Relaxed point defects in Cu4GeP8 (I41/a)

Each is one defect in a periodic cell, named by the atoms that it adds and removes. Nearby atoms may have rearranged, and its site needn't be the most stable one. Unless it was free, the lattice is the bulk crystal's, which may come from another functional.

One interstitial Cu atom (Cu25Ge6P48, charge +3), relaxed in r2SCAN+rVV10:
79
Lattice="6.108 -6.108 -8.5457 -6.108 -6.108 -8.5457 6.108 6.108 -8.5457" pbc="T T T"
P 7.031 -4.561 -23.423
Cu 6.211 -5.637 -21.636
P 3.318 -7.314 -20.782
P 4.65 -4.188 -20.646
Cu 2.491 -3.07 -20.352
Cu 2.473 -9.053 -19.613
P 4.227 -5.88 -19.345
Ge 6.142 -3.097 -19.25
P 2.809 -4.979 -17.891
P 9.433 -1.204 -17.941
P 1.448 -8.091 -17.797
P 7.222 -4.509 -17.773
P 4.943 -1.745 -17.78
Cu 8.614 -2.941 -16.751
Cu 3.576 -3.232 -16.735
P 1.88 -6.402 -16.493
P 10.349 0.237 -16.524
Ge -0.045 -9.155 -16.384
P 1.511 -1.918 -16.412
Cu 5.901 -0.535 -16.05
Cu 6.222 -5.546 -15.99
Cu -0.131 -0.63 -15.356
Cu 0.133 -5.54 -15.344
P 3.347 -7.264 -15.058
P 8.932 1.15 -15.069
P 4.663 -4.159 -14.958
P 7.493 -1.926 -15.018
P -1.118 -7.706 -14.936
P 4.24 0.308 -14.689
Cu 2.49 -2.908 -14.564
Cu 2.506 -9.071 -13.971
P 8.009 -0.289 -13.675
P 4.256 -5.832 -13.644
P 1.123 -4.498 -13.553
Ge 6.105 -3.049 -13.539
P -1.098 -1.64 -13.523
P 3.318 -1.194 -13.35
P 4.808 1.944 -13.374
Cu -0.099 -6.67 -13.17
Cu 6.344 0.521 -12.418
P 2.798 -4.932 -12.245
P 1.446 -8.064 -12.147
P -1.89 -5.883 -12.059
P 7.214 -4.495 -12.104
Ge 0.035 -3.075 -12.088
P 5.008 -1.624 -12.068
P 1.877 -0.284 -11.931
Cu 3.592 2.925 -11.751
Cu 3.595 -3.18 -11.058
P 1.906 -6.381 -10.825
P -2.793 -7.393 -10.671
P -1.509 -4.189 -10.714
P 4.988 4.471 -10.724
P 1.439 -1.968 -10.627
P 7.245 1.587 -10.639
P 2.79 1.177 -10.544
Cu 6.206 -5.532 -10.306
Cu 5.972 -0.592 -10.27
Cu 0.238 -5.424 -9.676
Cu -0.133 -0.577 -9.619
P -4.234 -6.425 -9.297
P 4.645 -4.173 -9.272
Ge 6.113 3.064 -9.251
P 4.238 0.265 -9.117
Cu -2.103 -5.633 -8.88
Cu -2.506 -3.137 -8.879
Cu 2.51 -2.935 -8.863
P 1.149 -4.491 -7.809
P -1.093 -1.61 -7.82
P 4.681 1.951 -7.814
P 3.317 -1.17 -7.702
P -3.285 -4.537 -7.228
Ge 0.023 -3.055 -6.371
P 1.871 -0.253 -6.294
Cu 3.623 2.933 -6.032
Cu 3.643 -3.184 -5.403
P 1.455 -1.918 -4.959
P 2.774 1.188 -4.886
Cu -0.111 -0.544 -3.93

One interstitial Cu atom (Cu25Ge6P48, charge -3), loosely relaxed in r2SCAN+rVV10:
79
Lattice="6.108 -6.108 -8.5457 -6.108 -6.108 -8.5457 6.108 6.108 -8.5457" pbc="T T T"
Cu 6.321 -5.462 -21.702
P 3.403 -7.312 -20.796
P 4.728 -4.149 -20.631
Cu 2.601 -2.968 -20.299
Cu 2.582 -9.061 -19.605
P 4.326 -5.867 -19.354
Ge 6.028 -3.044 -19.02
P 2.882 -4.987 -17.884
P 9.402 -1.185 -17.936
P 1.482 -8.066 -17.833
P 7.231 -4.549 -17.727
P 4.911 -1.513 -17.675
Cu 8.648 -2.974 -16.757
Cu 3.54 -3.137 -16.735
Ge 0.022 -9.206 -16.463
P 1.827 -6.372 -16.489
P 1.433 -1.891 -16.498
P 10.382 0.237 -16.536
Cu 6.135 -5.662 -15.982
Cu 6.009 -0.477 -15.911
Cu 0.049 -5.574 -15.275
Cu -0.092 -0.557 -15.34
P 1.117 -10.69 -15.062
P 8.962 1.137 -15.086
P -1.124 -7.755 -15.036
P 4.629 -4.194 -14.992
P 7.547 -1.971 -15.017
P 2.921 -7.214 -14.829
P 4.356 0.495 -14.664
Cu 2.484 -2.776 -14.565
Cu 1.523 -8.716 -13.953
P 4.14 -5.875 -13.666
P 8.081 -0.337 -13.688
P 1.138 -4.426 -13.615
Ge 6.102 -3.081 -13.568
P -1.064 -1.648 -13.587
P 3.423 -1.052 -13.43
P 5.065 1.982 -13.188
Cu -0.179 -6.909 -13.141
Cu 6.464 0.414 -12.404
P 2.753 -4.895 -12.24
P 7.245 -4.461 -12.098
Ge 0.034 -3.059 -12.116
P 5.041 -1.626 -12.096
P -1.854 -5.866 -11.993
P 1.934 -0.253 -12.016
P 1.419 -8.108 -11.867
Cu 3.479 2.987 -11.909
Cu 3.622 -3.161 -11.113
P 1.841 -6.303 -10.757
P 4.91 4.465 -10.763
P -1.441 -4.156 -10.676
P 1.537 -1.95 -10.743
P 7.346 1.597 -10.698
P -2.837 -7.281 -10.581
P 2.782 1.229 -10.606
Cu 6.061 -5.594 -10.497
Cu 5.986 -0.602 -10.268
Cu 0.039 -0.586 -9.723
Cu 0.087 -5.515 -9.59
P -4.403 -6.372 -9.379
P 4.645 -4.187 -9.322
Ge 6.117 3.042 -9.332
P 4.216 0.268 -9.194
Cu 2.543 -2.963 -8.914
Cu -2.467 -3.174 -8.817
P -0.934 -1.639 -8.005
P 4.667 1.941 -7.887
P 1.183 -4.502 -7.836
P 3.279 -1.16 -7.771
P -3.186 -5.066 -7.703
Ge 0.123 -2.982 -6.451
Cu -2.396 -3.205 -6.285
P 1.873 -0.243 -6.298
Cu 3.667 2.893 -6.037
Cu 3.671 -3.205 -5.396
P 1.52 -1.921 -4.961
P 2.807 1.171 -4.872
Cu -0.188 -0.657 -4.065

One interstitial Cu atom (Cu25Ge6P48, charge +2, atomic moments summing to 0.7 μB), loosely relaxed in r2SCAN+rVV10:
79
Lattice="6.108 -6.108 -8.5457 -6.108 -6.108 -8.5457 6.108 6.108 -8.5457" pbc="T T T"
P 7.042 -4.566 -23.423
Cu 6.207 -5.636 -21.636
P 3.313 -7.312 -20.779
P 4.652 -4.195 -20.653
Cu 2.486 -3.073 -20.355
Cu 2.47 -9.051 -19.614
P 4.228 -5.88 -19.343
Ge 6.136 -3.096 -19.249
P 2.802 -4.976 -17.897
P 9.436 -1.204 -17.942
P 1.446 -8.088 -17.795
P 7.228 -4.504 -17.772
P 4.933 -1.739 -17.787
Cu 3.569 -3.229 -16.735
Cu 8.613 -2.936 -16.75
P 1.877 -6.397 -16.491
P 10.346 0.233 -16.517
Ge -0.041 -9.16 -16.379
P 1.498 -1.911 -16.402
Cu 6.224 -5.547 -15.995
Cu 5.903 -0.534 -16.044
Cu 0.13 -5.542 -15.342
Cu -0.136 -0.631 -15.35
P 3.347 -7.261 -15.061
P 8.927 1.152 -15.075
P 4.667 -4.16 -14.964
P 7.498 -1.922 -15.015
P -1.121 -7.708 -14.94
P 4.236 0.317 -14.688
Cu 2.49 -2.908 -14.561
Cu 2.501 -9.064 -13.965
P 8.004 -0.284 -13.671
P 4.258 -5.832 -13.648
P 1.124 -4.5 -13.553
Ge 6.107 -3.049 -13.54
P -1.109 -1.643 -13.524
P 3.323 -1.193 -13.351
P 4.807 1.949 -13.371
Cu -0.106 -6.673 -13.169
Cu 6.335 0.521 -12.419
P 2.8 -4.933 -12.245
P 1.442 -8.066 -12.144
P 7.217 -4.498 -12.105
Ge 0.032 -3.076 -12.089
P 5.013 -1.626 -12.066
P -1.893 -5.891 -12.048
P 1.877 -0.285 -11.937
Cu 3.589 2.928 -11.746
Cu 3.606 -3.187 -11.059
P 1.905 -6.385 -10.828
P -2.816 -7.404 -10.664
P -1.513 -4.189 -10.715
P 4.995 4.473 -10.718
P 1.444 -1.97 -10.632
P 7.239 1.582 -10.644
P 2.789 1.174 -10.545
Cu 6.221 -5.534 -10.305
Cu 5.977 -0.593 -10.266
Cu 0.242 -5.431 -9.68
Cu -0.125 -0.577 -9.627
P -4.212 -6.401 -9.266
P 4.654 -4.181 -9.269
Ge 6.121 3.064 -9.247
P 4.239 0.265 -9.123
Cu -2.082 -5.619 -8.873
Cu -2.502 -3.111 -8.887
Cu 2.514 -2.942 -8.865
P 1.141 -4.493 -7.813
P -1.092 -1.603 -7.824
P 4.678 1.949 -7.818
P 3.318 -1.171 -7.708
P -3.28 -4.531 -7.242
Ge 0.02 -3.052 -6.377
P 1.87 -0.257 -6.297
Cu 3.622 2.925 -6.033
Cu 3.641 -3.186 -5.4
P 1.453 -1.926 -4.967
P 2.777 1.179 -4.886
Cu -0.112 -0.551 -3.932

One interstitial Ge atom (Cu24Ge7P48, charge +2), loosely relaxed in r2SCAN+rVV10:
79
Lattice="6.108 -6.108 -8.5457 -6.108 -6.108 -8.5457 6.108 6.108 -8.5457" pbc="T T T"
P 6.913 -4.813 -23.771
Cu 6.251 -5.598 -21.72
P 3.384 -7.309 -20.81
P 4.666 -4.119 -20.619
Cu 2.571 -2.906 -20.287
Cu 2.595 -9.055 -19.62
P 4.299 -5.884 -19.377
Ge 6.137 -3.075 -19.135
P 2.861 -4.922 -17.969
P 9.429 -1.196 -17.99
P 1.547 -8.064 -17.838
P 7.294 -4.525 -17.777
P 5.037 -1.578 -17.761
Cu 3.666 -3.182 -16.776
Cu 8.657 -2.939 -16.776
Ge -0.026 -9.176 -16.567
P 1.89 -6.328 -16.565
P 10.329 0.225 -16.58
P 1.499 -1.983 -16.408
Cu 6.283 -5.527 -15.985
Cu 6.009 -0.521 -15.984
Cu 0.147 -5.538 -15.366
Cu -0.196 -0.728 -15.438
P -1.039 -7.669 -15.076
P 3.461 -7.042 -15.139
P 8.961 1.182 -15.111
P 4.757 -4.089 -14.976
P 7.607 -1.924 -15.006
P 4.259 0.286 -14.789
Cu 2.558 -2.914 -14.59
Ge 2.703 -9.083 -14.083
Cu 0.113 -9.244 -13.69
P 8.082 -0.276 -13.689
P 4.363 -5.747 -13.647
P 1.16 -4.497 -13.598
P -1.063 -1.653 -13.57
Ge 6.204 -3.015 -13.528
P 3.376 -1.181 -13.398
P 4.933 1.856 -13.405
Cu -0.091 -6.73 -13.193
Cu 6.397 0.441 -12.436
P 2.827 -4.894 -12.285
P 1.511 -8.073 -12.063
P 7.299 -4.482 -12.091
Ge 0.055 -3.071 -12.128
P 5.057 -1.607 -12.084
P -1.82 -5.855 -11.982
P 1.915 -0.264 -12.015
Cu 3.681 2.924 -11.794
Cu 3.601 -3.137 -11.108
P 1.927 -6.304 -10.835
P -1.386 -4.168 -10.675
P 1.477 -1.94 -10.699
P 7.308 1.622 -10.742
P 5.037 4.506 -10.732
P 2.827 1.174 -10.598
P -2.741 -7.269 -10.542
Cu 6.28 -5.546 -10.319
Cu 6.034 -0.591 -10.257
Cu 0.186 -5.525 -9.636
Cu -0.061 -0.565 -9.63
P 4.63 -4.208 -9.381
Ge 6.16 3.041 -9.306
P 4.267 0.258 -9.166
P -4.197 -6.356 -9.12
Cu -2.463 -3.196 -8.852
Cu 2.515 -2.935 -8.905
P -1.053 -1.634 -7.877
P 4.699 1.949 -7.871
P 1.158 -4.483 -7.848
P 3.305 -1.167 -7.752
P -3.333 -4.896 -7.636
Ge 0.086 -3.031 -6.395
P 1.922 -0.24 -6.283
Cu 3.672 2.914 -6.064
Cu 3.676 -3.14 -5.406
P 1.524 -1.918 -4.975
P 2.859 1.188 -4.867
Cu -0.044 -0.541 -3.946

One interstitial Ge atom (Cu24Ge7P48, charge +4), relaxed in r2SCAN+rVV10:
79
Lattice="6.108 -6.108 -8.5457 -6.108 -6.108 -8.5457 6.108 6.108 -8.5457" pbc="T T T"
P 7.176 -4.53 -23.406
Cu 6.189 -5.613 -21.649
P 3.239 -7.296 -20.773
P 4.603 -4.213 -20.689
Cu 2.406 -2.96 -20.286
Cu 2.336 -8.992 -19.602
P 4.161 -5.858 -19.355
Ge 6.092 -3.16 -19.287
P 2.737 -4.947 -17.928
P 4.82 -1.815 -17.863
P 9.437 -1.254 -17.86
P 1.398 -8.067 -17.751
P 7.181 -4.53 -17.774
Cu 3.507 -3.241 -16.671
Cu 8.572 -2.995 -16.73
P 1.828 -6.358 -16.476
P 10.333 0.216 -16.463
Ge -0.013 -9.17 -16.281
P 1.407 -1.976 -16.333
Cu 6.203 -5.549 -15.956
Cu 5.655 -0.991 -15.917
Cu 0.086 -5.531 -15.323
Cu -0.144 -0.609 -15.29
P 3.261 -7.313 -15.081
P 7.496 -2 -14.975
P 8.885 1.115 -15.049
P -1.15 -7.743 -14.86
P 4.63 -4.189 -14.94
P 4.133 0.223 -14.798
Cu 2.44 -2.958 -14.499
Cu 2.492 -9.084 -13.894
P 4.245 -5.908 -13.696
P 7.884 -0.293 -13.672
P 1.047 -4.523 -13.531
Ge 6.073 -3.091 -13.498
P -1.185 -1.64 -13.522
P 4.631 1.905 -13.502
P 3.28 -1.232 -13.336
Cu -0.154 -6.652 -13.126
Cu 6.195 0.559 -12.466
P 2.784 -4.961 -12.3
P 1.374 -8.088 -12.152
P 7.18 -4.527 -12.053
Ge -0.051 -3.054 -12.072
P 4.991 -1.624 -12.062
P -1.936 -5.9 -11.98
P 1.856 -0.285 -11.947
Cu 3.572 2.93 -11.696
Cu 3.854 -3.352 -11.1
P 1.956 -6.493 -10.814
P 7.177 1.601 -10.679
P 4.974 4.476 -10.678
P -2.931 -7.294 -10.574
P -1.596 -4.182 -10.637
P 1.29 -1.86 -10.557
P 2.765 1.16 -10.529
Cu 6.16 -5.571 -10.293
Cu 1.663 -4.217 -10.346
Cu 5.966 -0.578 -10.283
Cu -0.241 -0.507 -9.581
Ge -0.061 -5.656 -9.327
P 4.676 -4.181 -9.177
Ge 6.082 3.038 -9.232
P -4.322 -6.388 -9.081
P 4.242 0.283 -9.109
Cu -2.621 -3.198 -8.865
Cu 2.685 -2.752 -8.887
P -1.201 -1.642 -7.877
P 1.254 -4.236 -7.839
P 4.64 1.959 -7.8
P -3.397 -4.951 -7.667
P 3.353 -1.096 -7.648
Ge -0.098 -3.01 -6.378
P 1.839 -0.26 -6.259
Cu 3.583 2.9 -6.002
Cu 3.548 -3.197 -5.347
P 1.401 -1.953 -4.974
P 2.742 1.171 -4.833
Cu -0.155 -0.598 -3.93

One interstitial Ge atom (Cu24Ge7P48, charge -2), loosely relaxed in r2SCAN+rVV10:
79
Lattice="6.108 -6.108 -8.5457 -6.108 -6.108 -8.5457 6.108 6.108 -8.5457" pbc="T T T"
Cu 6.016 -5.665 -21.585
P 3.285 -7.321 -20.726
P 4.518 -4.195 -20.624
Cu 2.446 -2.968 -20.297
Cu 2.434 -9.048 -19.557
Ge 6.121 -3.05 -19.36
P 4.17 -5.853 -19.302
P 2.729 -4.939 -17.913
P 5.027 -1.666 -17.85
P 9.439 -1.125 -17.943
P 7.212 -4.427 -17.829
P 1.409 -8.048 -17.738
Cu 3.602 -3.184 -16.797
Cu 8.581 -2.875 -16.819
P 1.857 -6.352 -16.458
P 1.443 -2.035 -16.451
P 10.385 0.232 -16.472
Ge -0.047 -9.084 -16.241
Cu 6.278 -0.674 -16.154
Cu 6.19 -5.441 -16.029
Cu -0.265 -0.862 -15.36
Cu 0.102 -5.489 -15.335
P 3.391 -7.216 -15.086
P 8.938 1.176 -15.062
P -1.243 -7.565 -14.96
P 4.642 -4.086 -14.961
P 4.583 0.132 -14.962
P 7.652 -1.997 -14.918
Ge 1.546 0.491 -14.804
Cu 2.495 -2.879 -14.578
P 0.687 -9.734 -14.18
Cu 2.787 -9.012 -13.966
P 4.264 -5.781 -13.664
P 3.115 -0.909 -13.599
P 8.012 -0.278 -13.641
P 4.731 1.901 -13.649
P 1.135 -4.454 -13.536
Ge 6.071 -2.972 -13.514
P -1.177 -1.724 -13.494
Cu -0.13 -6.586 -13.15
Cu 6.21 0.494 -12.519
P 1.483 -7.973 -12.214
P 2.809 -4.896 -12.211
P 4.887 -1.522 -12.161
P 7.193 -4.466 -12.107
P -1.906 -5.856 -11.99
Ge -0.003 -3.096 -12.05
P 1.765 -0.359 -11.895
Cu 3.643 2.87 -11.737
Cu 3.682 -3.145 -11.064
P 1.889 -6.327 -10.789
P -1.492 -4.178 -10.659
P 7.191 1.556 -10.742
P 4.975 4.496 -10.742
P -2.779 -7.353 -10.604
P 2.732 1.147 -10.612
P 1.382 -1.997 -10.541
Cu 6.316 -5.478 -10.255
Cu 5.946 -0.626 -10.317
Cu 0.105 -5.517 -9.669
Cu -0.14 -0.502 -9.641
Ge 6.101 3.034 -9.342
P -4.146 -6.405 -9.167
P 4.727 -4.157 -9.201
P 4.192 0.282 -9.179
Cu -2.539 -3.104 -8.85
Cu 2.591 -2.947 -8.875
P -2.986 -5.07 -7.851
P 1.202 -4.493 -7.891
P -1.09 -1.573 -7.888
P 4.659 1.96 -7.875
P 3.223 -1.081 -7.747
Ge 0.043 -3.045 -6.478
P 1.79 -0.194 -6.297
Cu 3.582 2.897 -6.072
Cu 3.529 -3.087 -5.403
P 1.409 -1.908 -5.002
P 2.764 1.183 -4.869
Cu -0.12 -0.506 -3.908

One interstitial Ge atom (Cu24Ge7P48, charge -4), loosely relaxed in r2SCAN+rVV10:
79
Lattice="6.108 -6.108 -8.5457 -6.108 -6.108 -8.5457 6.108 6.108 -8.5457" pbc="T T T"
Cu 6.214 -5.502 -21.668
P 3.193 -7.359 -20.677
P 4.605 -4.211 -20.644
Cu 2.506 -2.973 -20.352
Cu 2.454 -9.17 -19.572
P 4.148 -5.9 -19.326
Ge 6.103 -3.136 -19.265
P 2.75 -4.925 -17.915
P 1.434 -8.054 -17.804
P 7.256 -4.465 -17.765
P 4.977 -1.729 -17.826
P 9.325 -0.914 -17.774
Cu 8.573 -2.822 -16.753
Cu 3.608 -3.226 -16.715
P 10.928 0.133 -16.581
P 1.807 -6.338 -16.507
P 1.6 -2.015 -16.461
Ge 7.845 0.428 -16.405
Ge 0.05 -9.173 -16.342
Cu 6.231 -5.541 -15.997
Cu 5.911 -0.847 -15.977
Cu 0.105 -5.477 -15.329
Cu 0.341 -0.678 -15.176
P 3.235 -7.229 -15.048
P 1.23 -10.632 -14.945
P -1.089 -7.754 -14.895
P 4.673 -4.19 -14.916
P 4.303 0.216 -14.88
P 7.511 -2.029 -14.787
P 9.533 0.654 -14.833
Cu 2.45 -2.874 -14.527
Cu 2.57 -9.083 -13.924
P 4.181 -5.857 -13.613
P -1.225 -1.455 -13.634
P 4.701 1.937 -13.597
P 1.079 -4.426 -13.54
P 7.881 -0.288 -13.476
Ge 6.073 -3.12 -13.407
P 3.307 -1.136 -13.392
Cu -0.155 -6.645 -13.172
Cu 6.133 0.578 -12.405
P 1.353 -8.138 -12.252
P 2.681 -4.995 -12.198
Ge -0.088 -2.96 -12.111
P -1.911 -5.855 -12.046
P 7.193 -4.62 -12.048
P 4.918 -1.646 -12.025
P 1.855 -0.253 -11.976
Cu 3.652 2.889 -11.745
Cu 3.644 -3.315 -11.1
P 1.77 -6.509 -10.886
P -1.521 -4.212 -10.726
P 7.188 1.657 -10.689
P 4.889 4.498 -10.72
P -2.765 -7.339 -10.625
P 1.416 -1.911 -10.588
P 2.799 1.174 -10.558
Cu 5.961 -0.581 -10.27
Cu 6.221 -5.674 -10.238
Cu -0.011 -5.647 -9.689
Cu -0.172 -0.529 -9.644
P 4.772 -4.154 -9.251
Ge 6.079 3.138 -9.281
P -4.148 -6.406 -9.181
P 4.276 0.334 -9.083
Cu -2.514 -3.116 -8.871
Cu 2.808 -2.854 -8.899
P 0.807 -3.733 -8.528
P -3.221 -4.949 -7.763
P -1.209 -1.507 -7.813
P 4.662 2.037 -7.791
P 3.415 -1.136 -7.708
Ge -0.007 -3.024 -6.526
P 1.896 -0.28 -6.326
Cu 3.558 2.968 -6.005
Cu 3.584 -3.3 -5.491
P 1.454 -1.978 -5.045
P 2.752 1.168 -4.89
Cu -0.134 -0.635 -3.94

One interstitial Ge atom (Cu24Ge7P48, charge +3, atomic moments summing to 0.7 μB), loosely relaxed in r2SCAN+rVV10:
79
Lattice="6.108 -6.108 -8.5457 -6.108 -6.108 -8.5457 6.108 6.108 -8.5457" pbc="T T T"
P 6.978 -4.79 -23.727
Cu 6.247 -5.604 -21.716
P 3.363 -7.297 -20.798
P 4.66 -4.122 -20.615
Cu 2.561 -2.917 -20.287
Cu 2.589 -9.061 -19.627
P 4.296 -5.888 -19.367
Ge 6.13 -3.086 -19.121
P 2.855 -4.925 -17.965
P 9.452 -1.199 -17.978
P 1.544 -8.069 -17.851
P 7.302 -4.526 -17.771
P 5.033 -1.581 -17.761
Cu 3.663 -3.184 -16.779
Cu 8.665 -2.941 -16.775
Ge -0.013 -9.161 -16.553
P 1.887 -6.348 -16.568
P 10.341 0.249 -16.57
P 1.496 -1.973 -16.403
Cu 6.281 -5.532 -15.987
Cu 6.023 -0.526 -15.993
Cu 0.159 -5.541 -15.362
Cu -0.201 -0.718 -15.427
P 3.473 -7.079 -15.15
P -1.034 -7.662 -15.064
P 8.957 1.187 -15.108
P 4.746 -4.11 -14.978
P 7.607 -1.926 -15.006
P 4.257 0.257 -14.818
Cu 2.559 -2.924 -14.594
Ge 2.66 -9.054 -14.044
Cu 0.084 -9.229 -13.651
P 8.059 -0.263 -13.694
P 4.358 -5.77 -13.638
P 1.165 -4.497 -13.593
Ge 6.196 -3.024 -13.538
P -1.063 -1.62 -13.538
P 4.865 1.882 -13.479
P 3.374 -1.19 -13.402
Cu -0.081 -6.714 -13.182
Cu 6.355 0.471 -12.445
P 2.833 -4.895 -12.279
P 7.297 -4.487 -12.102
Ge 0.056 -3.074 -12.122
P 5.058 -1.604 -12.095
P 1.504 -8.061 -12.036
P -1.821 -5.853 -11.988
P 1.918 -0.27 -12.011
Cu 3.657 2.926 -11.79
Cu 3.613 -3.135 -11.105
P 1.939 -6.293 -10.814
P -1.389 -4.17 -10.681
P 1.483 -1.946 -10.697
P 7.297 1.62 -10.734
P 5.04 4.495 -10.738
P -2.734 -7.282 -10.559
P 2.829 1.163 -10.594
Cu 6.284 -5.54 -10.321
Cu 6.034 -0.586 -10.267
Cu 0.179 -5.526 -9.64
Cu -0.048 -0.56 -9.64
P 4.653 -4.195 -9.372
Ge 6.155 3.04 -9.297
P -4.193 -6.375 -9.15
P 4.273 0.256 -9.159
Cu -2.464 -3.199 -8.859
Cu 2.524 -2.938 -8.906
P 1.163 -4.489 -7.858
P -1.046 -1.641 -7.901
P 4.706 1.945 -7.862
P -3.307 -4.933 -7.69
P 3.312 -1.171 -7.749
Ge 0.098 -3.023 -6.418
P 1.928 -0.237 -6.289
Cu 3.682 2.943 -6.065
Cu 3.666 -3.137 -5.404
P 1.524 -1.917 -4.978
P 2.864 1.199 -4.873
Cu -0.037 -0.544 -3.942

One interstitial Ge atom (Cu24Ge7P48, charge +1, atomic moments summing to 0.6 μB), loosely relaxed in r2SCAN+rVV10:
79
Lattice="6.108 -6.108 -8.5457 -6.108 -6.108 -8.5457 6.108 6.108 -8.5457" pbc="T T T"
P 6.894 -4.867 -23.819
Cu 6.252 -5.619 -21.749
P 3.394 -7.308 -20.809
P 4.694 -4.112 -20.633
Cu 2.587 -2.93 -20.306
Cu 2.594 -9.055 -19.624
P 4.311 -5.871 -19.385
Ge 6.171 -3.036 -19.167
P 2.866 -4.919 -17.972
P 9.423 -1.178 -17.969
P 1.538 -8.061 -17.845
P 7.291 -4.511 -17.794
P 5.032 -1.586 -17.77
Cu 3.671 -3.186 -16.772
Cu 8.658 -2.938 -16.777
Ge -0.023 -9.182 -16.559
P 1.895 -6.326 -16.569
P 10.341 0.225 -16.562
P 1.518 -1.98 -16.439
Cu 6.286 -5.52 -15.988
Cu 6.002 -0.541 -15.973
Cu 0.155 -5.533 -15.359
Cu -0.193 -0.783 -15.45
P -1.022 -7.661 -15.07
P 3.422 -7.092 -15.134
P 8.957 1.18 -15.106
P 4.738 -4.116 -14.966
P 7.607 -1.94 -15
P 4.279 0.308 -14.773
Cu 2.549 -2.908 -14.595
Ge 2.586 -9.165 -14.156
Cu 0.124 -9.271 -13.721
P 8.089 -0.29 -13.688
P 4.326 -5.777 -13.639
P 1.171 -4.492 -13.583
P -1.049 -1.662 -13.559
Ge 6.193 -3.032 -13.528
P 3.382 -1.172 -13.405
P 4.951 1.852 -13.373
Cu -0.076 -6.712 -13.183
Cu 6.414 0.432 -12.44
P 2.826 -4.896 -12.249
P 1.534 -7.991 -12.054
P 7.295 -4.491 -12.088
Ge 0.058 -3.078 -12.111
P 5.06 -1.61 -12.089
P -1.822 -5.87 -11.989
P 1.917 -0.26 -12.019
Cu 3.626 2.963 -11.867
Cu 3.612 -3.126 -11.1
P 7.313 1.617 -10.75
P 1.911 -6.257 -10.744
P -1.408 -4.171 -10.682
P 1.483 -1.933 -10.69
P 5.014 4.504 -10.735
P -2.742 -7.295 -10.563
P 2.828 1.197 -10.612
Cu 6.285 -5.574 -10.312
Cu 6.027 -0.588 -10.263
Cu 0.133 -5.504 -9.596
Cu -0.061 -0.56 -9.626
P 4.639 -4.215 -9.377
Ge 6.164 3.049 -9.318
P 4.261 0.266 -9.175
P -4.15 -6.339 -9.129
Cu -2.451 -3.169 -8.86
Cu 2.522 -2.939 -8.897
P -1.055 -1.624 -7.86
P 4.71 1.949 -7.875
P 1.151 -4.472 -7.833
P 3.316 -1.167 -7.749
P -3.309 -4.809 -7.554
Ge 0.074 -3.032 -6.373
P 1.925 -0.241 -6.287
Cu 3.676 2.913 -6.065
Cu 3.687 -3.138 -5.42
P 1.526 -1.913 -4.97
P 2.859 1.186 -4.868
Cu -0.056 -0.546 -3.95

One interstitial Ge atom (Cu24Ge7P48, charge -1, atomic moments summing to 0.6 μB), loosely relaxed in r2SCAN+rVV10:
79
Lattice="6.108 -6.108 -8.5457 -6.108 -6.108 -8.5457 6.108 6.108 -8.5457" pbc="T T T"
Cu 6.004 -5.675 -21.587
P 3.262 -7.305 -20.715
P 4.521 -4.193 -20.619
Cu 2.443 -2.966 -20.3
Cu 2.429 -9.048 -19.56
P 4.174 -5.853 -19.294
Ge 6.118 -3.055 -19.347
P 2.733 -4.942 -17.903
P 5.023 -1.659 -17.853
P 9.445 -1.14 -17.943
P 7.212 -4.433 -17.824
P 1.409 -8.043 -17.746
Cu 3.616 -3.186 -16.799
Cu 8.586 -2.885 -16.811
P 1.848 -6.354 -16.457
P 1.456 -2.018 -16.457
P 10.375 0.249 -16.482
Ge -0.053 -9.079 -16.272
Cu 6.256 -0.664 -16.146
Cu 6.194 -5.449 -16.029
Cu -0.284 -0.902 -15.371
Cu 0.098 -5.493 -15.331
P 3.371 -7.229 -15.085
P 8.927 1.184 -15.069
P -1.239 -7.58 -14.957
P 4.647 -4.098 -14.965
P 4.553 0.155 -14.969
P 7.644 -1.989 -14.923
Ge 1.582 0.479 -14.765
Cu 2.505 -2.902 -14.591
P 0.661 -9.776 -14.211
Cu 2.762 -9.035 -13.952
P 4.254 -5.789 -13.661
P 3.154 -0.963 -13.567
P 7.999 -0.268 -13.647
P 4.726 1.907 -13.641
P 1.13 -4.456 -13.539
Ge 6.075 -2.98 -13.52
P -1.17 -1.692 -13.459
Cu -0.128 -6.595 -13.15
Cu 6.208 0.513 -12.509
P 1.483 -7.976 -12.187
P 2.807 -4.895 -12.22
P 4.905 -1.53 -12.152
P 7.195 -4.467 -12.112
P -1.899 -5.842 -11.995
Ge 0.004 -3.093 -12.042
P 1.784 -0.351 -11.898
Cu 3.645 2.876 -11.73
Cu 3.673 -3.144 -11.07
P 1.895 -6.33 -10.79
P -1.487 -4.173 -10.656
P 7.197 1.568 -10.729
P 4.98 4.498 -10.746
P -2.771 -7.35 -10.621
P 1.399 -1.993 -10.552
P 2.741 1.154 -10.6
Cu 6.309 -5.487 -10.27
Cu 5.948 -0.609 -10.311
Cu 0.108 -5.523 -9.672
Cu -0.132 -0.511 -9.641
Ge 6.097 3.041 -9.337
P -4.143 -6.407 -9.201
P 4.723 -4.154 -9.223
P 4.196 0.285 -9.17
Cu -2.54 -3.097 -8.856
Cu 2.589 -2.946 -8.875
P -3.012 -5.068 -7.875
P 1.189 -4.488 -7.891
P -1.098 -1.57 -7.882
P 4.664 1.966 -7.868
P 3.228 -1.084 -7.745
Ge 0.041 -3.035 -6.473
P 1.803 -0.186 -6.298
Cu 3.604 2.922 -6.071
Cu 3.534 -3.094 -5.401
P 1.415 -1.901 -5.002
P 2.771 1.2 -4.869
Cu -0.123 -0.509 -3.92
